Relaxed structures from a DFT study of Sn on S's site in free-standing monolayer 1T-HfS2

They can include metastable forms and reference structures, such as a clean host or a free molecule. Learned potentials proposed many of the starting structures, and made any amorphous part.

A slab (Hf36S71Sn, charge +2), relaxed in r2SCAN+rVV10:
108
Lattice="21.7999 0 0 -10.8999 18.8793 0 0 0 19" pbc="T T F"
S 19.926 1.016 7.49
S 1.845 1.096 7.637
S 0.054 4.197 7.638
S 18.023 4.263 7.646
S 10.886 16.624 7.644
S 16.278 1.085 7.733
S 3.763 4.271 7.744
S 7.262 16.702 7.732
S 5.483 1.084 7.829
S -1.84 7.35 7.802
S 1.864 7.354 7.83
S -7.271 16.758 7.801
S 3.613 16.77 7.822
S 9.084 1.078 7.899
S 12.686 1.078 7.876
S 7.291 4.223 7.935
S 14.477 4.231 7.88
S 5.485 7.35 7.935
S 16.309 7.351 7.895
S -3.66 10.482 7.886
S 0 10.486 7.857
S 3.658 10.475 7.9
S 14.507 10.474 7.941
S -5.469 13.615 7.885
S -1.829 13.628 7.874
S 1.815 13.62 7.868
S 5.46 13.594 7.876
S 9.086 13.569 7.879
S 12.705 13.595 7.893
S -3.636 16.784 7.856
S -0.013 16.788 7.867
S 10.892 4.22 7.956
S 9.091 7.346 7.994
S 12.697 7.347 7.976
S 7.284 10.469 7.956
S 10.894 10.469 7.976
Hf 19.892 3.198 8.753
Hf 10.898 18.775 8.752
Hf 1.986 3.245 8.953
Hf 7.217 18.852 8.979
Hf 16.287 3.171 9.197
Hf 0.002 6.302 9.171
Hf 5.424 15.717 9.248
Hf 9.073 15.668 9.196
Hf -7.258 18.877 9.171
Hf 3.607 18.865 9.248
Hf 5.512 3.14 9.332
Hf -3.648 6.318 9.259
Hf 3.658 6.351 9.333
Hf -5.456 9.446 9.35
Hf -1.817 9.443 9.276
Hf 1.808 9.448 9.291
Hf -7.264 12.579 9.349
Hf -3.635 12.586 9.319
Hf -0.008 12.586 9.305
Hf 3.621 12.583 9.315
Hf -9.069 15.708 9.257
Hf -5.447 15.732 9.275
Hf -1.821 15.726 9.305
Hf 1.803 15.725 9.283
Hf -3.63 18.868 9.29
Hf -0.01 18.87 9.314
Hf 9.099 3.148 9.378
Hf 12.698 3.141 9.368
Hf 7.278 6.3 9.421
Hf 10.898 6.296 9.437
Hf 14.519 6.309 9.385
Hf 9.084 9.437 9.437
Hf 12.711 9.438 9.421
Hf 5.459 9.453 9.378
Hf 7.253 12.575 9.368
Hf 10.906 12.567 9.383
S 18.332 2.079 10.485
S -1.776 5.038 10.499
S -9.242 17.969 10.498
S 9.149 17.981 10.483
S 3.497 2.115 10.588
S 1.764 5.118 10.588
S 5.534 17.879 10.593
S 14.6 2.08 10.704
S 16.408 5.183 10.708
S -3.602 8.338 10.732
S -0.011 8.313 10.683
S -1.816 11.513 10.737
S 1.804 11.524 10.743
S -7.297 14.738 10.731
S -3.655 14.698 10.736
S 0 14.684 10.736
S 3.645 14.707 10.721
S 7.285 14.751 10.703
S 10.876 14.765 10.706
S -1.835 17.826 10.742
S 1.843 17.829 10.721
S -5.523 17.86 10.682
S 7.234 2.071 10.777
S 10.905 2.071 10.795
S 5.405 5.219 10.779
S 9.075 5.222 10.849
S 12.742 5.22 10.828
S 3.595 8.377 10.777
S 7.243 8.395 10.849
S 14.561 8.383 10.824
S -5.443 11.542 10.78
S 5.43 11.556 10.795
S 9.075 11.572 10.827
S 12.723 11.566 10.823
S 10.905 8.394 10.869
Sn 20.749 1.488 11.51

A slab (Hf36S71Sn, net moment 2 μB), relaxed in r2SCAN+rVV10:
108
Lattice="21.7999 0 0 -10.8999 18.8793 0 0 0 19" pbc="T T F"
S 1.84 1.033 7.667
S 19.961 1.034 7.667
S 16.331 1.054 7.749
S 0 4.223 7.664
S 3.674 4.218 7.72
S 18.127 4.219 7.718
S 1.833 7.356 7.749
S 10.9 16.735 7.724
S 5.47 1.054 7.752
S 9.09 1.057 7.794
S 12.709 1.057 7.792
S 7.28 4.202 7.797
S 10.9 4.203 7.816
S 14.521 4.202 7.794
S 5.462 7.35 7.796
S 9.089 7.345 7.823
S 12.711 7.345 7.823
S 16.338 7.35 7.795
S -1.832 7.357 7.75
S -3.644 10.491 7.794
S 0 10.494 7.779
S 3.645 10.49 7.793
S 7.274 10.484 7.817
S 10.9 10.482 7.824
S 14.526 10.484 7.817
S -5.454 13.624 7.796
S -1.82 13.633 7.792
S 1.819 13.633 7.79
S 5.455 13.624 7.793
S 9.083 13.62 7.799
S 12.718 13.62 7.799
S -7.261 16.76 7.754
S -3.629 16.778 7.78
S -0.001 16.784 7.791
S 3.629 16.778 7.778
S 7.263 16.76 7.752
Hf 1.824 3.153 9.031
Hf 19.973 3.152 9.033
Hf -10.897 18.871 9.037
Hf 7.267 0 9.211
Hf 10.9 0.001 9.232
Hf 14.534 0 9.208
Hf 5.441 3.139 9.206
Hf 9.079 3.147 9.243
Hf 12.719 3.146 9.243
Hf 16.356 3.142 9.202
Hf -3.626 6.29 9.204
Hf 0.002 6.301 9.159
Hf 3.628 6.29 9.205
Hf 7.264 6.29 9.244
Hf 14.536 6.291 9.243
Hf -5.449 9.436 9.244
Hf -1.817 9.439 9.21
Hf 1.818 9.439 9.208
Hf 5.45 9.437 9.245
Hf -7.269 12.588 9.247
Hf -3.634 12.585 9.235
Hf 0 12.586 9.225
Hf 3.635 12.586 9.233
Hf 7.27 12.59 9.244
Hf 10.899 12.589 9.246
Hf -9.083 15.739 9.208
Hf -5.45 15.732 9.212
Hf -1.816 15.732 9.225
Hf 1.817 15.733 9.223
Hf 5.452 15.732 9.21
Hf 9.084 15.744 9.21
Hf -7.26 18.875 9.164
Hf 7.262 18.876 9.16
Hf 10.9 6.292 9.263
Hf 9.083 9.439 9.264
Hf 12.717 9.44 9.263
S 3.575 2.094 10.58
S 18.226 2.096 10.578
S -1.784 5.194 10.578
S 1.783 5.194 10.578
S 0.001 8.368 10.629
S -5.468 17.841 10.632
S 5.469 17.841 10.629
S -9.109 17.882 10.582
S 9.108 17.882 10.582
S 7.246 2.092 10.658
S 10.901 2.093 10.676
S 14.555 2.092 10.655
S 5.427 5.231 10.653
S 9.075 5.239 10.689
S 12.726 5.238 10.688
S 16.373 5.23 10.651
S -3.618 8.375 10.657
S 3.618 8.375 10.656
S 7.258 8.386 10.689
S 10.9 8.39 10.702
S 14.543 8.385 10.688
S -5.445 11.538 10.678
S -1.813 11.529 10.66
S 1.814 11.529 10.659
S 5.445 11.539 10.677
S 9.083 11.547 10.69
S 12.717 11.546 10.69
S -7.272 14.703 10.66
S -3.638 14.69 10.661
S 0.001 14.684 10.661
S 3.638 14.69 10.658
S 7.271 14.704 10.658
S 10.9 14.709 10.656
S -1.824 17.832 10.66
S 1.825 17.831 10.658
Sn 0.003 2.096 11.336

A slab (Hf36S71Sn, net moment 4 μB), relaxed in r2SCAN+rVV10:
108
Lattice="21.7999 0 0 -10.8999 18.8793 0 0 0 19" pbc="T T F"
S 3.717 4.243 7.749
S 1.801 1.058 7.789
S 5.464 1.059 7.805
S 9.091 1.059 7.828
S 12.713 1.06 7.829
S 16.339 1.059 7.806
S 20.002 1.059 7.79
S 0.001 4.175 7.79
S 7.287 4.207 7.841
S 10.902 4.207 7.845
S 14.517 4.207 7.843
S 18.085 4.243 7.751
S -1.831 7.347 7.806
S 1.833 7.347 7.806
S 5.471 7.352 7.842
S 16.332 7.352 7.843
S -3.645 10.487 7.83
S 0.001 10.49 7.807
S 3.647 10.488 7.829
S 7.279 10.483 7.847
S 14.525 10.482 7.847
S -5.456 13.624 7.83
S -1.819 13.632 7.821
S 1.822 13.633 7.821
S 5.459 13.624 7.831
S 9.086 13.613 7.844
S 12.717 13.612 7.844
S 10.901 16.685 7.752
S -7.268 16.764 7.806
S -3.63 16.78 7.806
S 0.002 16.785 7.82
S 3.634 16.78 7.808
S 7.271 16.765 7.807
S 9.091 7.346 7.864
S 12.712 7.345 7.865
S 10.902 10.481 7.865
Hf 1.943 3.218 9.076
Hf 19.858 3.219 9.077
Hf 10.901 18.734 9.076
Hf 0.002 6.316 9.219
Hf -1.815 9.45 9.247
Hf 1.819 9.449 9.246
Hf -5.44 15.727 9.246
Hf 5.442 15.727 9.247
Hf -7.244 18.866 9.219
Hf -3.622 18.874 9.244
Hf 3.626 18.874 9.246
Hf 7.247 18.867 9.22
Hf 5.494 3.144 9.272
Hf 9.094 3.149 9.282
Hf 12.707 3.149 9.283
Hf 16.308 3.146 9.274
Hf -3.651 6.332 9.274
Hf 3.656 6.329 9.273
Hf 7.28 6.299 9.296
Hf 10.902 6.297 9.308
Hf 14.524 6.299 9.297
Hf -5.456 9.448 9.284
Hf 5.458 9.446 9.283
Hf 9.088 9.437 9.308
Hf 12.715 9.437 9.309
Hf -7.262 12.576 9.284
Hf -3.63 12.587 9.264
Hf 0.002 12.589 9.255
Hf 3.633 12.587 9.265
Hf 7.265 12.575 9.284
Hf 10.902 12.572 9.298
Hf -9.06 15.696 9.274
Hf -1.813 15.73 9.254
Hf 1.815 15.731 9.255
Hf 9.062 15.696 9.275
Hf 0.002 18.877 9.264
S 3.605 2.104 10.638
S 18.199 2.105 10.639
S -1.806 5.213 10.638
S 1.809 5.213 10.638
S -9.103 17.853 10.639
S 9.107 17.854 10.639
S 7.264 2.085 10.715
S 10.901 2.086 10.716
S 14.538 2.085 10.716
S 5.444 5.239 10.708
S 9.082 5.236 10.734
S 12.721 5.236 10.735
S 16.359 5.239 10.709
S -3.619 8.393 10.717
S 0.002 8.376 10.678
S 3.623 8.393 10.716
S 7.26 8.391 10.735
S 14.543 8.392 10.736
S -5.438 11.543 10.717
S -1.811 11.534 10.694
S 1.814 11.533 10.694
S 5.442 11.542 10.717
S 9.08 11.543 10.736
S 12.724 11.543 10.736
S -7.256 14.693 10.717
S -3.632 14.689 10.694
S 0.001 14.684 10.699
S 3.635 14.689 10.695
S 7.26 14.693 10.717
S 10.902 14.693 10.71
S -5.46 17.838 10.678
S -1.82 17.828 10.693
S 1.823 17.828 10.694
S 5.464 17.838 10.679
S 10.901 8.39 10.754
Sn 0.004 2.097 11.251

A slab (Hf36S71Sn, net moment 2 μB), relaxed in r2SCAN+rVV10:
108
Lattice="21.7999 0 0 -10.8999 18.8793 0 0 0 19" pbc="T T F"
S 1.837 1.033 7.673
S 19.962 1.031 7.67
S 5.465 1.053 7.746
S 16.333 1.054 7.745
S 0.001 4.222 7.662
S 3.67 4.214 7.714
S 18.127 4.217 7.708
S -1.831 7.354 7.741
S 1.831 7.354 7.742
S 10.9 16.745 7.727
S -7.264 16.765 7.75
S 7.264 16.764 7.749
S 9.088 1.054 7.777
S 12.711 1.055 7.777
S 7.275 4.198 7.778
S 10.9 4.2 7.79
S 14.525 4.198 7.777
S 5.456 7.347 7.777
S 9.085 7.344 7.792
S 12.713 7.344 7.792
S 16.342 7.348 7.776
S -3.642 10.491 7.776
S 0 10.494 7.766
S 3.642 10.491 7.777
S 7.27 10.487 7.792
S 10.899 10.488 7.794
S 14.529 10.488 7.792
S -5.453 13.628 7.78
S -1.819 13.634 7.779
S 1.819 13.634 7.78
S 5.452 13.629 7.78
S 9.082 13.629 7.783
S 12.717 13.629 7.783
S -3.63 16.778 7.77
S 0 16.783 7.779
S 3.63 16.778 7.77
Hf 1.823 3.152 9.033
Hf 19.969 3.154 9.022
Hf 0.002 0 9.056
Hf 7.268 0.001 9.2
Hf 10.9 0.001 9.218
Hf 14.534 0 9.199
Hf 5.439 3.139 9.197
Hf 9.078 3.148 9.221
Hf 12.717 3.148 9.222
Hf 16.354 3.143 9.196
Hf -3.627 6.292 9.195
Hf 0.001 6.301 9.153
Hf 3.629 6.289 9.196
Hf 7.264 6.29 9.219
Hf 10.899 6.293 9.23
Hf 14.534 6.293 9.218
Hf -5.451 9.438 9.221
Hf -1.817 9.44 9.196
Hf 1.817 9.439 9.197
Hf 5.45 9.438 9.223
Hf 9.082 9.441 9.232
Hf 12.716 9.442 9.231
Hf -7.271 12.591 9.226
Hf -3.635 12.586 9.219
Hf 0 12.586 9.213
Hf 3.635 12.586 9.22
Hf 7.27 12.592 9.225
Hf 10.899 12.592 9.224
Hf -9.086 15.745 9.202
Hf -5.452 15.731 9.203
Hf -1.817 15.733 9.213
Hf 1.817 15.733 9.214
Hf 5.453 15.733 9.204
Hf 9.086 15.747 9.204
Hf -7.26 18.875 9.166
Hf 7.261 18.877 9.161
S 3.579 2.098 10.581
S 7.251 2.094 10.643
S 14.55 2.095 10.643
S 18.225 2.101 10.576
S -1.787 5.193 10.572
S 1.783 5.195 10.575
S 5.431 5.235 10.638
S 16.368 5.235 10.637
S -3.621 8.377 10.641
S -0.001 8.371 10.619
S 3.621 8.377 10.642
S -1.815 11.529 10.646
S 1.814 11.529 10.646
S -7.27 14.699 10.648
S -3.638 14.688 10.648
S 3.637 14.688 10.649
S 7.27 14.699 10.648
S 10.9 14.704 10.646
S -5.465 17.84 10.626
S -1.823 17.833 10.647
S 1.823 17.833 10.647
S 5.465 17.842 10.625
S -9.104 17.879 10.588
S 9.103 17.881 10.587
S 10.9 2.097 10.656
S 9.077 5.242 10.661
S 12.722 5.243 10.661
S 7.261 8.386 10.662
S 10.9 8.39 10.668
S 14.538 8.386 10.661
S -5.448 11.537 10.657
S 5.448 11.537 10.658
S 9.084 11.543 10.665
S 12.715 11.543 10.664
S 0 14.683 10.65
Sn 0.002 2.099 11.338

A slab (Hf36S71Sn), relaxed in r2SCAN+rVV10:
108
Lattice="21.7999 0 0 -10.8999 18.8793 0 0 0 19" pbc="T T F"
S 19.926 1.014 7.526
S 1.841 1.092 7.658
S 0.051 4.193 7.651
S 18.026 4.26 7.68
S 10.886 16.628 7.686
S 16.28 1.079 7.755
S 3.763 4.27 7.76
S -1.845 7.354 7.812
S 1.867 7.361 7.846
S 7.26 16.707 7.754
S -7.272 16.754 7.818
S 5.49 1.082 7.853
S 9.088 1.076 7.919
S 12.689 1.077 7.906
S 7.293 4.221 7.939
S 14.482 4.227 7.891
S 5.486 7.354 7.939
S 16.318 7.356 7.914
S -3.658 10.486 7.903
S -0.001 10.492 7.884
S 3.659 10.482 7.913
S -5.467 13.619 7.909
S -1.826 13.632 7.909
S 1.815 13.625 7.895
S 5.461 13.599 7.905
S 9.085 13.578 7.898
S 12.711 13.603 7.92
S -3.633 16.782 7.889
S -0.011 16.788 7.895
S 3.613 16.771 7.859
S 10.895 4.222 7.974
S 12.7 7.348 7.984
S 9.096 7.351 8.007
S 7.288 10.474 7.974
S 10.896 10.475 7.984
S 14.507 10.476 7.964
Hf 19.891 3.189 8.794
Hf 10.89 18.78 8.799
Hf 1.99 3.246 8.978
Hf 7.214 18.848 9.036
Hf 16.293 3.164 9.23
Hf -0.002 6.305 9.184
Hf 9.071 15.676 9.237
Hf -7.259 18.871 9.195
Hf 5.519 3.142 9.346
Hf 18.152 6.31 9.287
Hf 3.664 6.355 9.344
Hf -1.817 9.439 9.302
Hf 1.811 9.451 9.311
Hf -0.005 12.588 9.34
Hf 3.624 12.588 9.347
Hf -5.452 15.735 9.309
Hf -1.819 15.73 9.343
Hf 1.808 15.729 9.325
Hf 5.432 15.722 9.283
Hf 12.722 15.715 9.295
Hf -3.628 18.871 9.317
Hf 3.613 18.87 9.282
Hf 9.107 3.147 9.399
Hf 12.706 3.141 9.388
Hf 7.281 6.302 9.428
Hf 10.9 6.296 9.449
Hf 14.522 6.304 9.398
Hf 9.085 9.439 9.45
Hf 12.711 9.438 9.438
Hf 16.344 9.444 9.372
Hf 5.462 9.461 9.396
Hf -3.635 12.587 9.35
Hf 7.257 12.582 9.389
Hf 10.903 12.572 9.402
Hf 14.532 12.582 9.376
Hf -0.004 18.873 9.35
S 18.328 2.076 10.538
S -1.769 5.044 10.522
S -9.234 17.973 10.532
S 9.143 17.982 10.539
S 3.497 2.118 10.615
S 1.764 5.121 10.608
S 5.522 17.873 10.638
S 14.591 2.079 10.737
S 16.405 5.185 10.743
S -0.01 8.311 10.711
S 7.278 14.743 10.74
S -5.523 17.862 10.718
S 7.232 2.074 10.8
S 10.904 2.076 10.833
S 5.407 5.222 10.791
S 12.74 5.223 10.846
S -3.61 8.336 10.758
S 3.593 8.374 10.795
S -5.445 11.54 10.804
S -1.818 11.509 10.773
S 1.803 11.52 10.771
S 5.431 11.553 10.828
S 9.075 11.569 10.848
S -7.302 14.731 10.765
S -3.659 14.697 10.779
S -0.005 14.681 10.774
S 3.646 14.705 10.768
S 10.874 14.762 10.752
S -1.839 17.828 10.776
S 1.842 17.831 10.767
S 9.074 5.226 10.871
S 7.244 8.394 10.872
S 10.902 8.392 10.886
S 14.558 8.379 10.851
S 12.718 11.564 10.851
Sn 20.798 1.52 11.474

A slab (Hf36S71Sn, charge +1, net moment 1 μB), relaxed in r2SCAN+rVV10:
108
Lattice="21.7999 0 0 -10.8999 18.8793 0 0 0 19" pbc="T T F"
S 19.923 1.017 7.509
S 1.84 1.096 7.643
S 0.051 4.194 7.645
S 16.28 1.084 7.748
S 3.764 4.272 7.745
S 18.025 4.26 7.668
S 10.885 16.627 7.661
S 7.259 16.707 7.743
S 5.487 1.083 7.835
S -1.843 7.352 7.805
S 1.864 7.358 7.834
S -7.273 16.757 7.804
S 3.614 16.773 7.843
S 9.088 1.076 7.904
S 12.691 1.077 7.892
S 7.293 4.222 7.928
S 14.484 4.227 7.887
S 5.485 7.353 7.928
S 16.315 7.352 7.902
S -3.658 10.484 7.891
S 0 10.49 7.868
S 3.658 10.48 7.901
S 14.51 10.476 7.946
S -5.467 13.619 7.891
S -1.826 13.631 7.889
S 1.815 13.625 7.88
S 5.459 13.599 7.888
S 9.085 13.575 7.881
S 12.708 13.602 7.9
S -3.633 16.783 7.869
S -0.011 16.788 7.88
S 10.897 4.22 7.96
S 9.095 7.349 7.989
S 12.702 7.347 7.973
S 7.285 10.474 7.956
S 10.897 10.473 7.97
Hf 19.892 3.193 8.778
Hf 10.892 18.778 8.771
Hf 1.991 3.248 8.96
Hf 7.214 18.849 9.011
Hf 16.291 3.168 9.22
Hf 0 6.305 9.176
Hf 9.071 15.671 9.212
Hf -7.259 18.876 9.177
Hf 5.517 3.143 9.331
Hf -3.647 6.314 9.274
Hf 3.662 6.355 9.331
Hf -1.816 9.442 9.286
Hf 1.81 9.45 9.297
Hf -3.635 12.587 9.33
Hf -0.006 12.588 9.32
Hf 3.623 12.586 9.329
Hf -5.45 15.735 9.287
Hf -1.819 15.729 9.321
Hf 1.806 15.728 9.305
Hf 5.428 15.72 9.266
Hf 12.726 15.713 9.272
Hf -3.629 18.87 9.298
Hf -0.006 18.872 9.331
Hf 3.611 18.868 9.27
Hf 9.105 3.148 9.381
Hf 12.704 3.142 9.378
Hf 7.28 6.302 9.413
Hf 10.899 6.297 9.433
Hf 14.521 6.307 9.389
Hf -5.455 9.446 9.356
Hf 9.085 9.438 9.432
Hf 12.712 9.438 9.42
Hf 5.461 9.458 9.379
Hf -7.266 12.582 9.356
Hf 7.255 12.578 9.373
Hf 10.904 12.57 9.385
S 18.334 2.077 10.517
S -1.771 5.045 10.512
S -9.239 17.974 10.511
S 9.146 17.977 10.51
S 3.5 2.119 10.595
S 1.767 5.121 10.594
S 5.528 17.875 10.619
S 14.594 2.081 10.724
S 16.406 5.187 10.728
S -3.607 8.34 10.743
S -0.009 8.314 10.694
S -7.3 14.735 10.742
S 3.646 14.705 10.745
S 7.282 14.745 10.718
S 10.875 14.762 10.724
S 1.841 17.831 10.746
S -5.523 17.863 10.694
S 7.234 2.075 10.78
S 10.903 2.076 10.811
S 5.409 5.222 10.776
S 12.739 5.225 10.833
S 3.596 8.376 10.779
S 14.558 8.383 10.831
S -5.445 11.542 10.786
S -1.818 11.512 10.752
S 1.803 11.522 10.754
S 5.432 11.553 10.807
S 9.076 11.569 10.829
S 12.72 11.565 10.829
S -3.658 14.698 10.753
S -0.004 14.683 10.753
S -1.838 17.829 10.756
S 9.075 5.226 10.851
S 7.246 8.395 10.85
S 10.903 8.394 10.867
Sn 20.778 1.489 11.491

A slab (Hf36S71Sn, charge +1, net moment 1 μB), relaxed in HSE06:
108
Lattice="21.8967 0 0 -10.9484 18.9631 0 0 0 19" pbc="T T F"
S 20.012 1.019 7.499
S 1.848 1.102 7.638
S 0.054 4.209 7.639
S 16.355 1.087 7.733
S 3.784 4.291 7.732
S 18.108 4.278 7.658
S 10.935 16.704 7.657
S 7.294 16.783 7.731
S 5.511 1.088 7.826
S -1.85 7.381 7.8
S 1.873 7.389 7.825
S -7.305 16.831 7.799
S 3.631 16.846 7.83
S 9.128 1.08 7.892
S 12.747 1.082 7.878
S 7.327 4.24 7.917
S 10.946 4.239 7.948
S 14.547 4.246 7.873
S 5.512 7.385 7.916
S 16.392 7.383 7.896
S -3.672 10.529 7.886
S -0.001 10.534 7.86
S 3.675 10.525 7.89
S 7.32 10.52 7.946
S 14.576 10.522 7.939
S 9.127 13.635 7.871
S -5.49 13.679 7.886
S -1.834 13.69 7.881
S 1.824 13.684 7.869
S 5.486 13.659 7.877
S 12.765 13.664 7.895
S -3.65 16.856 7.86
S -0.011 16.862 7.869
S 9.137 7.382 7.979
S 12.761 7.379 7.964
S 10.947 10.521 7.962
Hf 19.98 3.199 8.768
Hf 10.937 18.866 8.768
Hf 2.006 3.265 8.947
Hf 7.249 18.935 9.003
Hf 16.362 3.18 9.196
Hf 0.001 6.329 9.163
Hf 9.111 15.742 9.194
Hf 5.456 15.792 9.249
Hf -7.292 18.959 9.163
Hf 3.63 18.952 9.25
Hf 5.545 3.156 9.315
Hf 18.236 6.336 9.264
Hf 3.682 6.385 9.313
Hf -5.477 9.486 9.345
Hf -1.823 9.481 9.278
Hf 1.82 9.492 9.282
Hf -7.297 12.638 9.344
Hf -3.649 12.642 9.32
Hf -0.004 12.644 9.307
Hf 3.641 12.643 9.312
Hf -5.475 15.805 9.277
Hf -1.825 15.799 9.307
Hf 1.817 15.798 9.289
Hf 12.78 15.785 9.264
Hf -3.643 18.953 9.282
Hf -0.003 18.955 9.313
Hf 9.148 3.161 9.364
Hf 12.762 3.154 9.36
Hf 7.315 6.33 9.397
Hf 10.95 6.323 9.418
Hf 14.588 6.332 9.375
Hf 5.487 9.502 9.362
Hf 9.126 9.481 9.417
Hf 12.77 9.48 9.407
Hf 7.289 12.636 9.358
Hf 10.953 12.628 9.373
S 18.408 2.085 10.5
S -1.776 5.062 10.495
S -9.277 18.054 10.495
S 9.184 18.058 10.498
S 3.521 2.13 10.577
S 1.781 5.146 10.575
S 5.549 17.953 10.599
S 14.658 2.089 10.7
S 16.478 5.205 10.709
S -0.006 8.35 10.677
S -3.622 8.375 10.728
S -1.823 11.562 10.735
S 1.814 11.572 10.734
S -0.002 14.748 10.733
S -7.331 14.798 10.727
S -3.672 14.763 10.736
S 3.663 14.77 10.723
S 7.315 14.81 10.699
S 10.922 14.828 10.709
S -5.546 17.943 10.676
S -1.845 17.908 10.735
S 1.849 17.91 10.723
S 7.269 2.084 10.76
S 10.953 2.084 10.789
S 5.436 5.246 10.756
S 9.117 5.249 10.83
S 12.797 5.247 10.813
S 3.616 8.414 10.759
S 7.279 8.432 10.83
S 10.953 8.431 10.848
S 14.623 8.419 10.813
S -5.468 11.593 10.77
S 5.457 11.604 10.786
S 9.118 11.62 10.811
S 12.778 11.615 10.812
Sn 20.843 1.488 11.501

A slab (Hf36S71Sn), relaxed in HSE06:
108
Lattice="21.8967 0 0 -10.9484 18.9631 0 0 0 19" pbc="T T F"
S 20.014 1.02 7.516
S 1.841 1.101 7.647
S 0.05 4.204 7.648
S 16.36 1.084 7.731
S 3.781 4.29 7.732
S 18.113 4.275 7.672
S 10.935 16.71 7.672
S 7.294 16.787 7.73
S 5.51 1.086 7.825
S -1.851 7.38 7.797
S 1.871 7.39 7.826
S -7.308 16.831 7.796
S 3.632 16.846 7.83
S 9.128 1.078 7.879
S 12.75 1.081 7.872
S 7.324 4.237 7.9
S 10.948 4.239 7.934
S 14.553 4.242 7.862
S 5.508 7.385 7.9
S 12.764 7.379 7.945
S 16.401 7.384 7.891
S -3.669 10.528 7.88
S -0.002 10.534 7.86
S 3.673 10.526 7.879
S 7.321 10.522 7.935
S 10.948 10.525 7.944
S 14.577 10.523 7.932
S 9.126 13.642 7.861
S -5.49 13.681 7.879
S -1.834 13.69 7.878
S 1.823 13.684 7.861
S 5.486 13.662 7.872
S 12.77 13.672 7.891
S -3.652 16.854 7.858
S -0.011 16.86 7.86
S 9.139 7.383 7.962
Hf 19.979 3.193 8.792
Hf 10.931 18.867 8.793
Hf 2.009 3.267 8.957
Hf 7.248 18.933 9.025
Hf 16.367 3.176 9.204
Hf -0.004 6.33 9.17
Hf 9.109 15.748 9.203
Hf -7.294 18.955 9.169
Hf 5.55 3.157 9.311
Hf 12.768 3.154 9.349
Hf 18.235 6.33 9.274
Hf 3.685 6.388 9.31
Hf -1.823 9.476 9.28
Hf 1.821 9.492 9.28
Hf 16.419 9.483 9.34
Hf -3.65 12.642 9.318
Hf -0.002 12.643 9.306
Hf 3.644 12.645 9.309
Hf 7.291 12.641 9.349
Hf 14.597 12.639 9.339
Hf -5.479 15.807 9.279
Hf -1.825 15.8 9.305
Hf 1.82 15.8 9.287
Hf 5.46 15.794 9.251
Hf 12.774 15.788 9.275
Hf -3.643 18.954 9.277
Hf -0.001 18.957 9.308
Hf 3.635 18.955 9.251
Hf 9.153 3.161 9.353
Hf 7.317 6.331 9.382
Hf 10.951 6.323 9.4
Hf 14.59 6.328 9.363
Hf 5.49 9.507 9.353
Hf 9.127 9.483 9.401
Hf 12.769 9.48 9.394
Hf 10.951 12.632 9.362
S 18.398 2.08 10.528
S -1.775 5.069 10.51
S -9.27 18.052 10.51
S 9.175 18.052 10.527
S 3.524 2.131 10.584
S 1.783 5.147 10.584
S 5.538 17.947 10.61
S 14.648 2.088 10.703
S 5.44 5.248 10.749
S 16.471 5.206 10.72
S -3.63 8.378 10.731
S -0.006 8.353 10.686
S -1.824 11.563 10.739
S 1.813 11.573 10.733
S -0.005 14.747 10.732
S -7.332 14.791 10.731
S -3.672 14.763 10.739
S 3.66 14.768 10.728
S 7.307 14.803 10.702
S 10.919 14.822 10.72
S -5.543 17.942 10.684
S -1.845 17.908 10.732
S 1.846 17.91 10.727
S 7.271 2.084 10.756
S 10.951 2.085 10.787
S 12.794 5.248 10.801
S 9.118 5.25 10.822
S 3.617 8.415 10.756
S 7.281 8.432 10.822
S 10.951 8.429 10.833
S 14.619 8.417 10.809
S -5.469 11.592 10.765
S 5.457 11.602 10.786
S 9.117 11.617 10.801
S 12.774 11.613 10.808
Sn 20.857 1.504 11.484
